Relaxed point defects in In2AlGa7As10 (P1)

Each is one defect in a periodic cell, named by the atoms that it adds and removes. Nearby atoms may have rearranged, and its site needn't be the most stable one. Unless it was free, the lattice is the bulk crystal's, which may come from another functional.

As in place of one Ga atom (Al6As61Ga41In12, charge +2), relaxed in r2SCAN+rVV10:
120
Lattice="-9.0544 -9.0584 5.7368 -9.0606 9.0647 -5.7366 -9.0542 -9.0574 -11.4716" pbc="T T T"
As -19.079 -1.892 -15.661
Ga -17.208 -2.75 -14.339
As -16.214 -0.96 -13.002
As -18.128 -4.528 -12.901
As -23.591 -6.451 -12.821
As -14.559 -6.426 -12.817
As -12.633 -2.641 -12.821
As -14.546 2.627 -12.814
In -9.057 -9.045 -11.463
Ga -21.727 -7.305 -11.484
Ga -12.682 -7.264 -11.502
Al -16.336 -5.437 -11.454
Ga -14.483 -1.776 -11.477
In -18.089 0.012 -11.47
Ga -12.676 1.775 -11.474
Ga -19.866 -3.638 -11.407
As -13.585 -9.052 -10.067
As -20.743 -5.512 -10.13
As -11.695 -5.488 -10.136
As -15.483 -3.568 -10.138
As -22.635 -9.065 -10.037
As -13.589 0 -10.042
As -19.054 -10.947 -9.935
As -17.151 -7.186 -9.928
As -19.046 -1.884 -9.941
As -10.037 -1.901 -9.942
Ga -17.209 -11.878 -8.63
Ga -20.861 -9.971 -8.599
Ga -11.806 -9.893 -8.629
Ga -24.408 -8.164 -8.602
Ga -15.308 -8.12 -8.613
Ga -19.002 -6.312 -8.595
Ga -9.954 -6.289 -8.628
In -22.584 -4.545 -8.568
In -13.582 -4.509 -8.617
Ga -17.191 -2.752 -8.593
Ga -8.194 -2.701 -8.578
Ga -11.826 -0.894 -8.586
Ga -15.359 0.901 -8.599
Ga -9.98 2.761 -8.595
In -13.59 4.524 -8.601
As -16.247 -10.007 -7.269
As -19.999 -8.11 -7.27
As -10.918 -8.091 -7.266
As -16.217 -0.952 -7.26
As -10.952 0.959 -7.257
As -18.132 -13.607 -7.175
As -18.114 -4.529 -7.166
As -9.042 -4.535 -7.177
As -9.062 4.533 -7.168
As -12.606 -11.708 -7.106
As -14.545 -6.403 -7.073
As -12.633 -2.636 -7.073
As -14.543 2.63 -7.075
Al -16.335 -14.52 -5.797
Ga -12.662 -7.249 -5.799
Ga -19.907 -12.688 -5.738
As -14.482 -10.839 -5.746
In -18.152 -9.038 -5.678
Al -16.336 -5.412 -5.721
Al -7.268 -5.435 -5.725
Ga -19.879 -3.63 -5.711
Ga -10.835 -3.622 -5.74
Ga -14.489 -1.772 -5.735
Ga -5.431 -1.779 -5.714
In -18.121 -0.006 -5.746
In -9.08 0.004 -5.713
Ga -12.688 1.775 -5.737
Al -7.287 3.618 -5.738
Ga -10.838 5.441 -5.732
As -15.475 -12.654 -4.377
As -20.752 -5.488 -4.394
As -11.696 -5.494 -4.395
As -15.476 -3.561 -4.386
As -6.423 -3.578 -4.392
As -11.686 3.577 -4.392
As -13.559 -9.042 -4.281
As -13.584 -0.004 -4.297
As -4.527 0.002 -4.298
As -17.126 -16.195 -4.199
As -8.091 -7.163 -4.202
As -17.162 -7.143 -4.202
As -19.07 -1.887 -4.206
As -10.018 -1.906 -4.201
As -8.1 1.895 -4.204
Ga -9.96 -6.311 -2.878
In -13.585 -4.519 -2.862
Ga -8.157 -2.759 -2.87
Ga -17.215 -2.746 -2.867
Ga -11.813 -0.913 -2.859
Ga -2.752 -0.912 -2.865
Ga -15.379 0.876 -2.877
Ga -6.311 0.894 -2.866
Ga -9.964 2.746 -2.869
In -13.625 4.483 -2.902
In -4.541 4.523 -2.874
Ga -11.764 -10.019 -2.829
Ga -15.42 -8.161 -2.842
As -16.222 -10.016 -1.497
As -10.966 -8.102 -1.543
As -16.229 -0.962 -1.51
As -7.165 -0.965 -1.53
As -10.944 0.949 -1.531
As -14.536 -6.434 -1.352
As -9.06 -4.539 -1.434
As -12.625 -11.706 -1.31
As -12.625 -2.637 -1.326
As -3.565 -2.645 -1.343
Ga -12.685 -7.288 -0.005
Al -7.284 -5.455 -0.007
Ga -10.83 -3.635 0.009
Ga -14.491 -1.782 0.002
Ga -5.427 -1.782 -0.027
In -9.052 -0.007 -0.006
As -11.7 -5.492 1.339
As -15.487 -3.578 1.335
As -6.42 -3.578 1.315
As -8.104 -7.174 1.522
Ga -9.974 -6.333 2.846
As -10.952 -8.112 4.211

As in place of one In atom (Al6As61Ga42In11, charge +2), relaxed in r2SCAN+rVV10:
120
Lattice="-9.0544 -9.0584 5.7368 -9.0606 9.0647 -5.7366 -9.0542 -9.0574 -11.4716" pbc="T T T"
As -19.035 -1.816 -15.748
Ga -17.155 -2.727 -14.352
In -13.568 -4.535 -14.324
As -16.222 -0.959 -12.97
As -18.102 -4.511 -12.937
As -14.574 2.63 -12.852
As -14.5 -6.455 -12.819
As -23.578 -6.409 -12.808
As -12.626 -2.633 -12.808
Ga -21.71 -7.27 -11.484
Al -16.306 -5.429 -11.482
Ga -19.873 -3.621 -11.473
Ga -14.473 -1.779 -11.457
Ga -12.674 -7.289 -11.414
As -20.738 -5.477 -10.136
As -11.712 -5.464 -10.127
As -15.481 -3.57 -10.137
As -13.61 -9.063 -10.029
As -22.612 -9.047 -10.036
As -8.141 -7.252 -10.002
As -17.154 -7.153 -9.961
As -13.586 0.007 -10.038
As -19.07 -10.949 -9.947
As -19.073 -1.898 -9.939
As -10.007 -1.88 -9.931
Ga -17.205 -11.791 -8.62
Ga -20.842 -9.962 -8.584
Ga -11.822 -9.902 -8.599
Ga -24.402 -8.218 -8.6
Ga -15.386 -8.142 -8.584
Ga -19.008 -6.301 -8.613
Ga -10.025 -6.329 -8.615
In -22.635 -4.525 -8.611
In -13.613 -4.523 -8.582
Ga -17.21 -2.75 -8.608
Ga -8.148 -2.751 -8.607
Ga -11.816 -0.901 -8.594
Ga -15.364 0.897 -8.599
Ga -9.988 2.723 -8.622
In -13.606 4.503 -8.62
As -16.223 -10.016 -7.259
As -19.995 -8.095 -7.267
As -16.209 -0.964 -7.262
As -18.116 -13.565 -7.165
As -10.952 -8.099 -7.233
As -9.045 -4.562 -7.202
As -18.104 -4.53 -7.168
As -10.964 0.95 -7.243
As -9.055 4.495 -7.177
As -12.586 -11.695 -7.108
As -14.559 -6.417 -7.052
As -12.635 -2.634 -7.073
As -14.558 2.63 -7.069
Al -16.334 -14.494 -5.78
Ga -14.478 -10.849 -5.762
Ga -21.75 -7.295 -5.769
Ga -10.841 -3.646 -5.751
In -18.111 -0.002 -5.759
Ga -10.836 5.43 -5.801
Ga -19.891 -12.662 -5.718
In -18.11 -9.05 -5.728
In -9.057 -9.058 -5.705
Ga -12.708 -7.287 -5.722
Al -16.347 -5.415 -5.696
Al -7.281 -5.444 -5.737
Ga -19.899 -3.648 -5.75
Ga -14.487 -1.769 -5.728
In -9.062 -0.01 -5.731
Ga -12.692 1.799 -5.73
Al -7.269 3.599 -5.733
As -9.061 9.058 -5.735
As -15.482 -12.661 -4.402
As -20.767 -5.498 -4.412
As -11.696 -5.496 -4.398
As -6.433 -3.582 -4.396
As -11.672 3.607 -4.388
As -13.592 -9.084 -4.297
As -15.481 -3.536 -4.349
As -13.604 0.002 -4.269
As -17.154 -7.167 -4.191
As -8.093 -7.158 -4.199
As -19.074 -1.899 -4.236
As -10.02 -1.913 -4.218
As -8.09 1.883 -4.202
Ga -11.811 -9.973 -2.86
Ga -15.366 -8.177 -2.854
Ga -9.969 -6.314 -2.874
In -13.581 -4.543 -2.859
Ga -17.274 -2.766 -2.865
Ga -8.167 -2.76 -2.872
Ga -2.728 -0.974 -2.857
Ga -11.805 -0.912 -2.862
Ga -6.298 0.882 -2.863
Ga -15.381 0.957 -2.853
Ga -9.95 2.75 -2.878
As -16.21 -10.028 -1.505
As -10.952 -8.109 -1.529
As -7.169 -0.966 -1.532
As -16.297 -0.921 -1.46
As -10.94 0.953 -1.538
As -9.083 -4.533 -1.433
As -12.627 -11.704 -1.337
As -14.532 -6.443 -1.337
As -3.597 -2.66 -1.343
As -12.657 -2.633 -1.334
Ga -14.471 -10.849 0.018
Ga -12.67 -7.297 -0.001
Al -7.288 -5.422 -0.009
Ga -10.848 -3.633 0.029
Ga -5.45 -1.782 -0.004
In -9.054 0 0
Ga -14.483 -1.771 0.058
As -15.466 -3.593 1.337
As -6.425 -3.577 1.338
As -11.685 -5.525 1.374
As -13.549 -9.06 1.464
As -8.094 -7.171 1.51
Ga -9.9 -6.295 2.873
In -4.523 -4.519 2.854
As -10.871 -8.15 4.272

Ga in place of one As atom (Al6As59Ga43In12, charge -2), relaxed in r2SCAN+rVV10:
120
Lattice="-9.0544 -9.0584 5.7368 -9.0606 9.0647 -5.7366 -9.0542 -9.0574 -11.4716" pbc="T T T"
As -19.057 -1.879 -15.688
In -13.603 -4.48 -14.338
Ga -17.19 -2.738 -14.339
As -16.23 -0.929 -12.995
As -18.113 -4.524 -12.911
As -23.583 -6.413 -12.813
As -14.542 -6.413 -12.82
As -12.599 -2.63 -12.793
As -14.574 2.646 -12.783
In -18.159 -9.062 -11.465
In -27.126 -9.033 -11.466
Ga -12.682 -7.277 -11.486
Al -16.343 -5.437 -11.467
Ga -19.879 -3.608 -11.453
Ga -10.845 -3.639 -11.458
Ga -14.493 -1.778 -11.501
In -18.105 0 -11.465
Ga -21.749 -7.353 -11.429
As -20.739 -5.473 -10.166
As -11.715 -5.488 -10.116
As -15.498 -3.562 -10.137
Ga -22.642 -9.052 -10.04
As -13.583 -9.057 -10.042
As -13.586 -0.001 -10.05
As -19.058 -10.96 -9.914
As -17.167 -7.165 -9.943
As -8.103 -7.147 -9.908
As -19.076 -1.868 -9.927
As -10.009 -1.893 -9.945
Ga -20.939 -9.944 -8.658
Ga -17.197 -11.819 -8.625
Ga -11.799 -9.965 -8.608
Ga -24.34 -8.161 -8.65
Ga -15.374 -8.165 -8.605
Ga -19.046 -6.311 -8.61
Ga -9.975 -6.309 -8.617
In -22.636 -4.571 -8.614
In -13.613 -4.525 -8.607
Ga -8.15 -2.758 -8.614
Ga -17.221 -2.746 -8.602
Ga -11.813 -0.903 -8.605
Ga -15.357 0.904 -8.607
In -13.585 4.533 -8.604
As -16.216 -10.025 -7.257
As -19.995 -8.121 -7.261
As -10.945 -8.109 -7.26
As -16.221 -0.95 -7.26
As -10.952 0.956 -7.265
As -18.108 -13.588 -7.165
As -18.119 -4.534 -7.169
As -9.054 -4.536 -7.168
As -12.615 -11.698 -7.082
As -14.556 -6.431 -7.075
As -12.634 -2.639 -7.078
As -14.543 2.634 -7.074
Ga -21.737 -7.279 -5.767
Ga -12.684 -7.294 -5.754
Al -16.332 -14.516 -5.735
Ga -14.48 -10.849 -5.74
In -18.114 -9.042 -5.734
Al -16.34 -5.429 -5.726
Al -7.268 -5.411 -5.711
Ga -19.907 -3.624 -5.745
Ga -10.834 -3.63 -5.736
Ga -14.488 -1.768 -5.734
In -9.068 -0.016 -5.732
Ga -12.681 1.777 -5.734
Al -7.278 3.621 -5.732
Ga -10.831 5.444 -5.731
As -15.472 -12.645 -4.4
As -20.754 -5.488 -4.4
As -11.694 -5.502 -4.413
As -15.48 -3.569 -4.398
As -6.428 -3.551 -4.373
As -11.684 3.577 -4.399
As -13.587 -9.064 -4.301
As -13.592 0.006 -4.291
As -17.147 -7.16 -4.193
As -8.095 -7.155 -4.202
As -19.089 -1.889 -4.233
As -10.031 -1.901 -4.204
As -8.089 1.882 -4.234
Ga -11.816 -9.964 -2.85
Ga -15.358 -8.16 -2.854
Ga -19.023 -6.301 -2.872
Ga -9.964 -6.303 -2.873
In -13.566 -4.52 -2.875
Ga -17.233 -2.734 -2.89
Ga -8.164 -2.734 -2.858
Ga -2.747 -0.895 -2.866
Ga -6.31 0.905 -2.862
Ga -9.941 2.744 -2.89
In -13.591 4.52 -2.868
Ga -11.813 -0.898 -2.836
Ga -15.376 0.905 -2.838
As -10.949 0.992 -1.55
As -16.219 -10.023 -1.523
As -10.955 -8.095 -1.523
As -16.227 -0.987 -1.545
As -7.177 -0.94 -1.512
As -12.646 -11.711 -1.351
As -18.112 -4.526 -1.44
As -9.064 -4.526 -1.429
As -14.536 -6.42 -1.348
As -12.653 -2.641 -1.341
As -3.566 -2.632 -1.345
Ga -14.483 -10.834 0.004
In -9.055 -9.049 0.002
Ga -12.68 -7.262 0.004
Al -7.279 -5.431 0.001
Ga -10.844 -3.598 0.005
Ga -5.433 -1.771 -0.014
Ga -14.479 -1.701 0.055
As -11.702 -5.467 1.35
As -15.497 -3.581 1.311
As -6.401 -3.574 1.325
As -13.581 -9.05 1.435
As -8.098 -7.157 1.53
Ga -9.97 -6.3 2.864
As -10.937 -8.104 4.219
